Relaxed structures from a DFT study of cyclo[C(CH3)(SiH2)CHCHCHCH] adsorbed on Si-terminated PtSi(011) (axes b < a < c)

They can include metastable forms and reference structures, such as a clean host or a free molecule. Learned potentials proposed many of the starting structures, and made any amorphous part.

A slab (C6H9Pt48Si49), relaxed in rev-vdW-DF2 with the first 48 atoms held:
112
Lattice="13.2958 0 0 -5.9615 11.8844 0 0 0 25" pbc="T T F"
Si 6.135 1.099 6
Si 12.101 1.52 6
Si 1.321 4.07 6
Si 7.286 4.491 6
Si -3.494 7.041 6
Si 2.472 7.462 6
Si 4.988 10.012 6
Si -2.342 10.433 6
Pt 3.877 0.831 6.859
Pt 8.06 2.352 6.859
Pt -0.938 3.802 6.859
Pt 3.245 5.323 6.859
Pt 7.544 6.773 6.859
Pt -1.569 8.294 6.859
Pt 2.729 9.744 6.859
Pt 6.912 11.265 6.859
Pt 10.164 0.376 7.21
Pt 1.167 1.826 7.21
Pt 5.35 3.347 7.21
Pt 9.648 4.797 7.21
Pt 0.535 6.318 7.21
Pt 4.834 7.768 7.21
Pt -4.279 9.289 7.21
Pt 0.019 10.739 7.21
Si 7.906 0.108 8.069
Si 10.422 2.658 8.069
Si 3.091 3.079 8.069
Si 5.607 5.629 8.069
Si -1.723 6.051 8.069
Si 0.793 8.601 8.069
Si 6.758 9.022 8.069
Si -4.021 11.572 8.069
Si 4.608 0.151 9.099
Si 7.124 2.701 9.099
Si -0.206 3.122 9.099
Si 2.31 5.672 9.099
Si 8.275 6.093 9.099
Si -2.505 8.643 9.099
Si 3.461 9.065 9.099
Si 5.977 11.615 9.099
Pt 0.567 0.984 9.958
Pt 4.866 2.433 9.958
Pt 9.049 3.955 9.958
Pt 0.051 5.405 9.958
Pt 4.234 6.926 9.958
Pt 8.533 8.376 9.958
Pt -0.58 9.897 9.958
Pt 3.719 11.347 9.958
Pt 6.368 4.946 10.238
Pt 6.95 0.469 10.259
Pt 11.177 1.967 10.261
Pt 2.134 3.431 10.268
Pt -2.675 6.414 10.265
Pt 1.546 7.91 10.255
Pt 5.798 9.385 10.288
Pt -3.269 10.879 10.265
Si 2.856 1.285 11.132
Si 8.949 1.629 11.117
Si -1.972 4.267 11.115
Si 4.101 4.644 11.083
Si 6.51 7.248 11.119
Si -0.691 7.592 11.109
Si 1.698 10.212 11.122
Si 7.799 10.548 11.134
Si -0.42 1.186 12.297
Si 5.543 1.626 12.299
Si 8.049 4.181 12.273
Si 0.704 4.574 12.257
Si 3.244 7.153 12.298
Si 9.199 7.6 12.283
Si -1.574 10.146 12.296
Si 4.404 10.515 12.307
Pt 5.69 3.962 12.908
Pt 10.55 0.955 13.038
Pt 10.02 5.399 13.026
Pt 0.887 6.897 12.986
Pt 1.554 2.39 13.068
Pt 5.195 8.308 13.144
Pt -3.881 9.902 13.051
Pt 0.403 11.335 13.058
Pt 7.847 1.887 13.193
Pt -1.232 3.365 13.184
Pt 7.259 6.369 13.182
Pt -1.793 7.839 13.195
Pt 2.427 9.323 13.2
Pt 6.695 10.775 13.223
Pt 3.601 0.457 13.257
Pt 2.977 4.898 13.293
Si -1.037 5.668 14.125
Si 1.302 0.153 14.169
Si 3.872 2.787 14.162
Si 9.79 3.129 14.159
Si 5.042 5.994 14.224
Si 7.511 8.632 14.183
Si 0.15 9.067 14.167
Si 2.687 11.616 14.16
Si 2.283 5.179 15.591
H 1.055 4.423 16.001
H 2.109 6.6 16.036
C 4.298 3.106 16.051
C 5.053 5.443 16.122
H 6.449 2.333 16.185
C 5.79 3.203 16.179
C 6.205 4.487 16.219
H 7.249 4.804 16.249
C 3.829 4.538 16.494
H 3.84 2.31 16.661
H 5.133 6.333 16.765
C 3.609 4.557 18.017
H 2.793 3.876 18.303
H 3.341 5.568 18.36
H 4.521 4.244 18.552

A slab (C6H9Pt48Si49), relaxed in rev-vdW-DF2 with the first 48 atoms held:
112
Lattice="13.2958 0 0 -5.9615 11.8844 0 0 0 25" pbc="T T F"
Si 6.135 1.099 6
Si 12.101 1.52 6
Si 1.321 4.07 6
Si 7.286 4.491 6
Si -3.494 7.041 6
Si 2.472 7.462 6
Si 4.988 10.012 6
Si -2.342 10.433 6
Pt 3.877 0.831 6.859
Pt 8.06 2.352 6.859
Pt -0.938 3.802 6.859
Pt 3.245 5.323 6.859
Pt 7.544 6.773 6.859
Pt -1.569 8.294 6.859
Pt 2.729 9.744 6.859
Pt 6.912 11.265 6.859
Pt 10.164 0.376 7.21
Pt 1.167 1.826 7.21
Pt 5.35 3.347 7.21
Pt 9.648 4.797 7.21
Pt 0.535 6.318 7.21
Pt 4.834 7.768 7.21
Pt -4.279 9.289 7.21
Pt 0.019 10.739 7.21
Si 7.906 0.108 8.069
Si 10.422 2.658 8.069
Si 3.091 3.079 8.069
Si 5.607 5.629 8.069
Si -1.723 6.051 8.069
Si 0.793 8.601 8.069
Si 6.758 9.022 8.069
Si -4.021 11.572 8.069
Si 4.608 0.151 9.099
Si 7.124 2.701 9.099
Si -0.206 3.122 9.099
Si 2.31 5.672 9.099
Si 8.275 6.093 9.099
Si -2.505 8.643 9.099
Si 3.461 9.065 9.099
Si 5.977 11.615 9.099
Pt 0.567 0.984 9.958
Pt 4.866 2.433 9.958
Pt 9.049 3.955 9.958
Pt 0.051 5.405 9.958
Pt 4.234 6.926 9.958
Pt 8.533 8.376 9.958
Pt -0.58 9.897 9.958
Pt 3.719 11.347 9.958
Pt -2.695 6.395 10.236
Pt 6.951 0.465 10.279
Pt 11.178 1.974 10.266
Pt 2.131 3.438 10.254
Pt 6.366 4.943 10.267
Pt 5.803 9.386 10.263
Pt -3.275 10.89 10.252
Pt 1.549 7.889 10.35
Si -0.723 7.611 11.005
Si 2.846 1.303 11.123
Si 8.944 1.645 11.126
Si -1.957 4.263 11.129
Si 4.134 4.602 11.102
Si 6.512 7.246 11.123
Si 1.706 10.216 11.135
Si 7.786 10.562 11.116
Si 3.266 7.192 12.248
Si -0.426 1.251 12.3
Si 5.538 1.646 12.293
Si 8.049 4.19 12.297
Si 0.733 4.619 12.293
Si 9.177 7.596 12.27
Si -1.587 10.167 12.275
Si 4.399 10.602 12.29
Pt 5.73 3.962 13.04
Pt 10.033 5.397 13.024
Pt 5.207 8.402 13.042
Pt -3.913 9.919 13.008
Pt 10.555 1.025 13.052
Pt 1.555 2.443 13.056
Pt -1.779 7.847 13.07
Pt 0.389 11.323 13.1
Pt 3.581 0.441 13.212
Pt 7.829 1.893 13.209
Pt 3.054 4.887 13.186
Pt 7.254 6.375 13.205
Pt 0.988 6.916 13.207
Pt 2.472 9.385 13.231
Pt 6.684 10.835 13.203
Pt -1.214 3.448 13.261
Si 0.148 9.077 14.11
Si 1.299 0.172 14.169
Si 3.837 2.726 14.175
Si 9.772 3.16 14.168
Si -1.057 5.76 14.173
Si 5.002 6.137 14.155
Si 7.487 8.68 14.166
Si 2.694 11.661 14.189
Si 1.66 6.638 15.502
H 2.898 7.372 15.913
H 1.808 5.215 15.951
C -1.095 6.374 16.045
H -3.295 7.019 16.035
C -2.25 7.334 16.045
C -1.833 8.623 16.002
C -0.335 8.727 15.965
H -2.496 9.489 15.962
C 0.121 7.294 16.408
H 0.08 9.515 16.615
H -1.203 5.523 16.735
C 0.358 7.274 17.929
H 1.177 7.955 18.208
H 0.625 6.262 18.271
H -0.549 7.589 18.471
